Relaxed surfaces of TaMn2 (P63/mmc)

Miller indices refer to the conventional cell with roughly a = 5.0 Å, c = 7.9 Å. A slab's termination, or an adsorbate's site, needn't be the most stable one. Unless it was free, the lattice is the bulk crystal's, which may come from another functional.

A (10-13) slab (64 Mn and 32 Ta atoms), relaxed in RPBE with the first 48 atoms held:
96
Lattice="9.6759 0 0 2.3229 14.9392 0 0 0 23.696" pbc="T T F"
Mn 2.363 1.662 6.198
Mn 7.201 1.662 6.198
Mn 2.337 12.927 6.223
Mn 7.174 12.927 6.223
Mn 3.551 6.613 7.087
Mn 8.389 6.613 7.087
Mn 1.198 6.658 7.131
Mn 6.036 6.658 7.131
Ta 4.703 9.219 7.172
Ta 9.541 9.219 7.172
Mn 2.309 10.698 7.306
Mn 7.147 10.698 7.306
Ta 2.338 4.061 7.413
Ta 7.176 4.061 7.413
Ta 4.782 2.358 7.46
Ta 9.62 2.358 7.46
Mn 3.423 14.703 7.477
Mn 8.261 14.703 7.477
Mn 5.958 14.725 7.55
Mn 10.796 14.725 7.55
Ta 4.743 12.143 7.674
Ta 9.58 12.143 7.674
Mn 2.289 8.405 8.228
Mn 7.127 8.405 8.228
Mn 4.766 4.978 8.366
Mn 9.604 4.978 8.366
Mn 2.379 1.532 8.631
Mn 7.216 1.532 8.631
Ta 2.291 12.757 9.258
Ta 7.128 12.757 9.258
Mn 3.577 10.218 9.403
Mn 5.912 10.196 9.389
Mn 8.415 10.218 9.403
Mn 10.75 10.196 9.389
Ta 4.741 7.618 9.51
Ta 9.579 7.618 9.51
Ta 2.355 5.891 9.64
Ta 7.193 5.891 9.64
Mn 4.71 14.224 9.575
Mn 9.548 14.224 9.575
Mn 3.52 3.291 9.747
Mn 8.357 3.291 9.747
Mn 1.185 3.313 9.761
Mn 6.023 3.313 9.761
Ta 4.806 0.752 9.892
Ta 9.644 0.752 9.892
Mn 4.707 11.944 10.496
Mn 9.545 11.944 10.496
Mn 2.322 8.525 10.69
Mn 7.16 8.525 10.69
Mn 4.776 5.118 10.888
Mn 9.613 5.118 10.888
Ta 2.366 1.376 11.456
Ta 7.204 1.376 11.456
Mn 3.455 13.76 11.589
Mn 5.951 13.763 11.607
Mn 8.292 13.76 11.589
Mn 10.789 13.763 11.607
Ta 2.283 11.157 11.727
Ta 7.121 11.157 11.727
Mn 4.791 2.824 11.802
Mn 9.629 2.824 11.802
Ta 4.733 9.464 11.851
Ta 9.571 9.464 11.851
Mn 1.085 6.846 11.983
Mn 5.923 6.846 11.983
Mn 3.549 6.858 12.003
Mn 8.387 6.858 12.003
Ta 2.358 4.306 12.129
Ta 7.196 4.306 12.129
Mn 4.787 0.578 12.912
Mn 9.625 0.578 12.912
Mn 4.675 12.116 13.045
Mn 9.513 12.116 13.045
Mn 2.361 8.68 13.153
Mn 7.199 8.68 13.153
Ta 4.752 4.914 13.719
Ta 9.59 4.914 13.719
Mn 3.537 2.355 13.843
Mn 8.375 2.355 13.843
Ta 4.704 14.678 13.815
Ta 9.542 14.678 13.815
Mn 1.244 2.357 13.899
Mn 6.082 2.357 13.899
Ta 2.291 13.008 13.91
Ta 7.129 13.008 13.91
Mn 2.352 6.377 14.093
Mn 7.19 6.377 14.093
Ta 4.794 7.854 14.185
Ta 9.632 7.854 14.185
Mn 3.432 10.403 14.276
Mn 8.27 10.403 14.276
Mn 5.919 10.475 14.298
Mn 10.757 10.475 14.298
Mn 2.313 4.153 15.187
Mn 7.151 4.153 15.187

A (10-13) slab with CH3 added as an adsorbate (1 C, 3 H, 64 Mn and 32 Ta atoms, net moment 1.4 μB), relaxed in RPBE with the first 48 atoms held:
100
Lattice="9.6759 0 0 2.3229 14.9392 0 0 0 23.696" pbc="T T F"
Mn 2.308 4.175 5.99
Mn 7.146 4.175 5.99
Mn 3.439 10.399 6.907
Mn 8.277 10.399 6.907
Mn 5.925 10.457 6.876
Mn 10.762 10.457 6.876
Ta 4.789 7.852 6.97
Ta 9.627 7.852 6.97
Mn 2.35 6.38 7.105
Mn 7.188 6.38 7.105
Ta 2.278 13.004 7.243
Ta 7.116 13.004 7.243
Mn 1.236 2.372 7.271
Mn 3.531 2.364 7.323
Mn 6.074 2.372 7.271
Mn 8.369 2.364 7.323
Ta 4.69 14.682 7.338
Ta 9.528 14.682 7.338
Ta 4.747 4.923 7.461
Ta 9.585 4.923 7.461
Mn 2.364 8.67 8.025
Mn 7.202 8.67 8.025
Mn 4.691 12.115 8.127
Mn 9.529 12.115 8.127
Mn 4.786 0.59 8.254
Mn 9.624 0.59 8.254
Ta 2.355 4.308 9.054
Ta 7.193 4.308 9.054
Mn 1.069 6.847 9.199
Mn 5.906 6.847 9.199
Mn 3.572 6.869 9.185
Mn 8.41 6.869 9.185
Ta 4.742 9.447 9.306
Ta 9.58 9.447 9.306
Mn 4.774 2.841 9.371
Mn 9.612 2.841 9.371
Ta 2.291 11.174 9.436
Ta 7.128 11.174 9.436
Mn 5.964 13.774 9.543
Mn 10.802 13.774 9.543
Mn 3.461 13.752 9.556
Mn 8.299 13.752 9.556
Ta 2.355 1.374 9.688
Ta 7.192 1.374 9.688
Mn 4.777 5.12 10.292
Mn 9.615 5.12 10.292
Mn 2.323 8.532 10.496
Mn 7.161 8.532 10.496
Mn 4.705 11.945 10.664
Mn 9.544 11.948 10.665
Ta 4.8 0.741 11.237
Ta 9.635 0.741 11.235
Mn 1.171 3.31 11.407
Mn 3.543 3.3 11.41
Mn 6.009 3.312 11.405
Mn 8.376 3.303 11.416
Ta 2.352 5.9 11.532
Ta 7.203 5.904 11.534
Ta 4.747 7.602 11.642
Ta 9.588 7.612 11.647
Mn 4.693 14.218 11.596
Mn 9.531 14.215 11.599
Mn 3.562 10.215 11.781
Mn 5.933 10.206 11.794
Mn 8.402 10.225 11.769
Mn 10.77 10.21 11.796
Ta 2.291 12.757 11.923
Ta 7.131 12.759 11.925
Mn 2.382 1.539 12.531
Mn 7.215 1.541 12.536
Mn 4.766 4.983 12.817
Mn 9.601 4.995 12.812
Mn 2.289 8.383 12.956
Mn 7.14 8.392 12.951
Ta 4.742 12.131 13.496
Ta 9.58 12.128 13.502
Mn 5.955 14.729 13.612
Mn 10.792 14.727 13.61
Ta 4.788 2.36 13.692
Ta 9.619 2.354 13.689
Ta 2.333 4.069 13.744
Mn 3.419 14.706 13.685
Mn 8.254 14.71 13.689
Ta 7.191 4.079 13.752
Mn 2.308 10.691 13.877
Mn 7.165 10.678 13.868
Ta 4.719 9.197 13.986
Ta 9.543 9.175 14.01
Mn 3.538 6.595 14.077
Mn 6.049 6.641 14.058
Mn 8.402 6.648 14.087
Mn 1.183 6.65 14.071
Mn 2.337 12.929 14.94
Mn 7.168 12.92 14.942
Mn 2.362 1.663 14.958
Mn 7.205 1.669 14.963
C 9.626 7.416 15.753
H 10.55 6.961 16.184
H 9.631 8.465 16.171
H 8.79 6.915 16.284

A (10-13) slab with CH3 added as an adsorbate (1 C, 3 H, 64 Mn and 32 Ta atoms, net moment 1.8 μB), relaxed in RPBE with the first 48 atoms held:
100
Lattice="9.6759 0 0 2.3229 14.9392 0 0 0 23.696" pbc="T T F"
Mn 2.363 1.662 6.198
Mn 7.201 1.662 6.198
Mn 2.337 12.927 6.223
Mn 7.174 12.927 6.223
Mn 3.551 6.613 7.087
Mn 8.389 6.613 7.087
Mn 1.198 6.658 7.131
Mn 6.036 6.658 7.131
Ta 4.703 9.219 7.172
Ta 9.541 9.219 7.172
Mn 2.309 10.698 7.306
Mn 7.147 10.698 7.306
Ta 2.338 4.061 7.413
Ta 7.176 4.061 7.413
Ta 4.782 2.358 7.46
Ta 9.62 2.358 7.46
Mn 3.423 14.703 7.477
Mn 8.261 14.703 7.477
Mn 5.958 14.725 7.55
Mn 10.796 14.725 7.55
Ta 4.743 12.143 7.674
Ta 9.58 12.143 7.674
Mn 2.289 8.405 8.228
Mn 7.127 8.405 8.228
Mn 4.766 4.978 8.366
Mn 9.604 4.978 8.366
Mn 2.379 1.532 8.631
Mn 7.216 1.532 8.631
Ta 2.291 12.757 9.258
Ta 7.128 12.757 9.258
Mn 3.577 10.218 9.403
Mn 5.912 10.196 9.389
Mn 8.415 10.218 9.403
Mn 10.75 10.196 9.389
Ta 4.741 7.618 9.51
Ta 9.579 7.618 9.51
Ta 2.355 5.891 9.64
Ta 7.193 5.891 9.64
Mn 4.71 14.224 9.575
Mn 9.548 14.224 9.575
Mn 3.52 3.291 9.747
Mn 8.357 3.291 9.747
Mn 1.185 3.313 9.761
Mn 6.023 3.313 9.761
Ta 4.806 0.752 9.892
Ta 9.644 0.752 9.892
Mn 4.707 11.944 10.496
Mn 9.545 11.944 10.496
Mn 2.321 8.53 10.692
Mn 7.157 8.527 10.693
Mn 4.775 5.119 10.886
Mn 9.612 5.117 10.887
Ta 2.366 1.376 11.461
Ta 7.205 1.376 11.457
Mn 3.455 13.76 11.592
Mn 5.954 13.765 11.605
Mn 8.296 13.756 11.597
Mn 10.796 13.76 11.61
Ta 2.281 11.151 11.725
Ta 7.133 11.158 11.731
Mn 4.79 2.824 11.804
Mn 9.626 2.827 11.804
Ta 9.57 9.457 11.85
Ta 4.734 9.473 11.85
Mn 1.08 6.844 11.97
Mn 3.546 6.865 11.997
Mn 5.917 6.853 11.984
Mn 8.385 6.858 11.996
Ta 2.354 4.309 12.13
Ta 7.191 4.31 12.127
Mn 4.78 0.581 12.912
Mn 9.628 0.577 12.92
Mn 9.538 12.091 13.039
Mn 4.687 12.121 13.052
Mn 2.341 8.688 13.157
Mn 7.198 8.693 13.159
Ta 4.743 4.93 13.709
Ta 9.582 4.936 13.714
Mn 8.371 2.361 13.845
Ta 4.689 14.656 13.815
Ta 9.548 14.681 13.815
Mn 1.239 2.361 13.902
Mn 3.53 2.353 13.853
Mn 6.08 2.361 13.901
Ta 2.259 12.974 13.918
Ta 7.15 13.001 13.909
Mn 2.323 6.403 14.066
Mn 7.183 6.387 14.074
Ta 4.766 7.872 14.186
Ta 9.61 7.893 14.211
Mn 3.425 10.421 14.28
Mn 8.288 10.409 14.294
Mn 10.743 10.431 14.288
Mn 5.935 10.483 14.283
Mn 2.311 4.186 15.173
Mn 7.141 4.176 15.174
C 9.549 9.644 15.963
H 9.57 8.594 16.374
H 8.649 10.093 16.442
H 10.414 10.143 16.453

A (10-13) slab (64 Mn and 32 Ta atoms), relaxed in RPBE with the first 48 atoms held:
96
Lattice="9.6759 0 0 2.3229 14.9392 0 0 0 23.696" pbc="T T F"
Mn 2.308 4.175 5.99
Mn 7.146 4.175 5.99
Mn 3.439 10.399 6.907
Mn 8.277 10.399 6.907
Mn 5.925 10.457 6.876
Mn 10.762 10.457 6.876
Ta 4.789 7.852 6.97
Ta 9.627 7.852 6.97
Mn 2.35 6.38 7.105
Mn 7.188 6.38 7.105
Ta 2.278 13.004 7.243
Ta 7.116 13.004 7.243
Mn 1.236 2.372 7.271
Mn 3.531 2.364 7.323
Mn 6.074 2.372 7.271
Mn 8.369 2.364 7.323
Ta 4.69 14.682 7.338
Ta 9.528 14.682 7.338
Ta 4.747 4.923 7.461
Ta 9.585 4.923 7.461
Mn 2.364 8.67 8.025
Mn 7.202 8.67 8.025
Mn 4.691 12.115 8.127
Mn 9.529 12.115 8.127
Mn 4.786 0.59 8.254
Mn 9.624 0.59 8.254
Ta 2.355 4.308 9.054
Ta 7.193 4.308 9.054
Mn 1.069 6.847 9.199
Mn 5.906 6.847 9.199
Mn 3.572 6.869 9.185
Mn 8.41 6.869 9.185
Ta 4.742 9.447 9.306
Ta 9.58 9.447 9.306
Mn 4.774 2.841 9.371
Mn 9.612 2.841 9.371
Ta 2.291 11.174 9.436
Ta 7.128 11.174 9.436
Mn 5.964 13.774 9.543
Mn 10.802 13.774 9.543
Mn 3.461 13.752 9.556
Mn 8.299 13.752 9.556
Ta 2.355 1.374 9.688
Ta 7.192 1.374 9.688
Mn 4.777 5.12 10.292
Mn 9.615 5.12 10.292
Mn 2.323 8.532 10.496
Mn 7.161 8.532 10.496
Mn 4.706 11.945 10.666
Mn 9.543 11.946 10.666
Ta 4.799 0.742 11.233
Ta 9.637 0.741 11.234
Mn 1.171 3.31 11.404
Mn 3.543 3.299 11.412
Mn 6.008 3.311 11.404
Mn 8.38 3.299 11.412
Ta 2.362 5.9 11.533
Ta 7.201 5.9 11.533
Ta 4.748 7.608 11.648
Ta 9.586 7.607 11.648
Mn 4.692 14.218 11.595
Mn 9.53 14.217 11.595
Mn 3.559 10.223 11.781
Mn 5.934 10.211 11.803
Mn 8.398 10.223 11.781
Mn 10.771 10.21 11.804
Ta 2.29 12.76 11.924
Ta 7.128 12.76 11.923
Mn 2.38 1.54 12.53
Mn 7.218 1.54 12.529
Mn 4.769 4.985 12.815
Mn 9.607 4.98 12.814
Mn 2.289 8.399 12.953
Mn 7.127 8.399 12.953
Ta 4.738 12.15 13.505
Ta 9.576 12.149 13.504
Mn 5.954 14.732 13.603
Mn 10.791 14.733 13.604
Ta 4.788 2.349 13.694
Ta 9.626 2.348 13.695
Ta 2.345 4.055 13.746
Ta 7.184 4.054 13.746
Mn 3.418 14.711 13.684
Mn 8.257 14.711 13.685
Mn 2.308 10.704 13.897
Mn 7.146 10.706 13.896
Mn 1.204 6.653 14.05
Ta 4.7 9.219 13.987
Ta 9.537 9.218 13.988
Mn 3.556 6.606 14.098
Mn 6.043 6.65 14.053
Mn 8.395 6.607 14.095
Mn 2.33 12.953 14.947
Mn 7.169 12.953 14.947
Mn 2.369 1.655 14.965
Mn 7.208 1.656 14.965
